Relaxed surfaces of La3AsN2 (Pmmn)

Miller indices refer to the conventional cell with roughly a = 4.3 Å, b = 12.4 Å, c = 5.2 Å. A slab's termination, or an adsorbate's site, needn't be the most stable one. Unless it was free, the lattice is the bulk crystal's, which may come from another functional.

A (101) slab (8 As, 24 La and 16 N atoms), relaxed in r2SCAN with the first 16 atoms held:
48
Lattice="6.7857 0 0 0 12.557 0 0 0 28.8064" pbc="T T F"
La 5.93 6.845 12.745
La 5.93 11.991 12.745
La 2.583 0.566 12.78
La 2.583 5.712 12.78
N 4.477 0.739 14.24
As 1.081 3.139 14.238
N 4.477 5.539 14.24
La 4.716 3.139 14.424
La 1.268 9.418 14.382
N 1.507 7.018 14.566
As 4.903 9.418 14.569
N 1.507 11.818 14.566
La 3.401 6.845 16.026
La 3.401 11.991 16.026
La 0.054 0.566 16.061
La 0.054 5.712 16.061
La 5.676 9.418 7.203
As 2.655 9.418 7.762
N 5.919 7.781 8.71
N 5.919 11.055 8.71
La 1.19 7.328 9.462
La 1.19 11.507 9.462
La 4.831 0.483 9.554
La 4.831 5.796 9.554
La 4.433 9.418 10.47
N 0.063 0.746 10.798
N 0.063 5.533 10.798
As 3.659 3.139 10.921
La 0.469 3.139 11.156
N 4.056 7.029 11.274
N 4.056 11.806 11.274
As 0.77 9.418 11.505
As 5.215 3.139 17.301
N 1.928 0.751 17.532
N 1.928 5.528 17.532
La 5.515 9.418 17.651
As 2.325 9.418 17.885
N 5.921 7.024 18.008
N 5.921 11.811 18.008
La 1.552 3.139 18.336
La 4.795 1.05 19.344
La 4.795 5.229 19.344
La 1.154 6.761 19.252
La 1.154 12.075 19.252
N 0.065 1.502 20.096
N 0.065 4.776 20.096
As 3.33 3.139 21.044
La 0.308 3.139 21.604

A (111) slab (8 As, 24 La and 16 N atoms), relaxed in r2SCAN with the first 18 atoms held:
48
Lattice="6.7857 0 0 2.529 12.9786 0 0 0 28.0173" pbc="T T F"
As 5.705 10.314 11.788
La 7.641 6.351 12.295
N 9.094 12.637 12.392
N 2.749 1.171 12.451
La 4.203 7.457 12.548
As 6.139 3.494 13.055
La 2.988 3.447 13.235
N 2.749 5.815 13.664
La 4.203 12.435 13.848
La 5.112 0.544 14.169
N 6.565 7.163 14.353
La 6.326 9.532 14.782
As 3.176 9.485 14.962
La 5.112 5.522 15.47
N 0.22 0.342 15.625
N 6.565 11.807 15.567
La 1.674 6.627 15.722
As 3.61 2.664 16.229
La 3.201 2.282 8.087
N 4.743 9.008 8.364
La 4.389 11.217 8.353
As 8.277 11.04 8.784
N 2.383 0.527 9.207
La 3.243 7.402 9.168
N 4.927 2.23 9.413
La 6.552 8.446 9.416
As 1.953 4.435 9.812
La 5.556 4.317 10.171
N 5.169 6.719 10.397
La 4.237 0.276 10.67
La 0.823 1.306 10.911
N 2.32 7.978 11.244
La 2.078 10.358 11.655
La 7.237 2.621 16.362
N 6.995 5.001 16.773
La 8.492 11.673 17.106
La 5.077 12.702 17.347
N 4.146 6.26 17.621
La 3.759 8.661 17.847
As 7.362 8.544 18.205
La 2.763 4.533 18.601
N 4.388 10.748 18.605
La 6.072 5.576 18.849
N 6.932 12.452 18.81
As 1.037 1.939 19.233
La 4.926 1.761 19.664
N 4.572 3.971 19.653
La 6.114 10.697 19.93
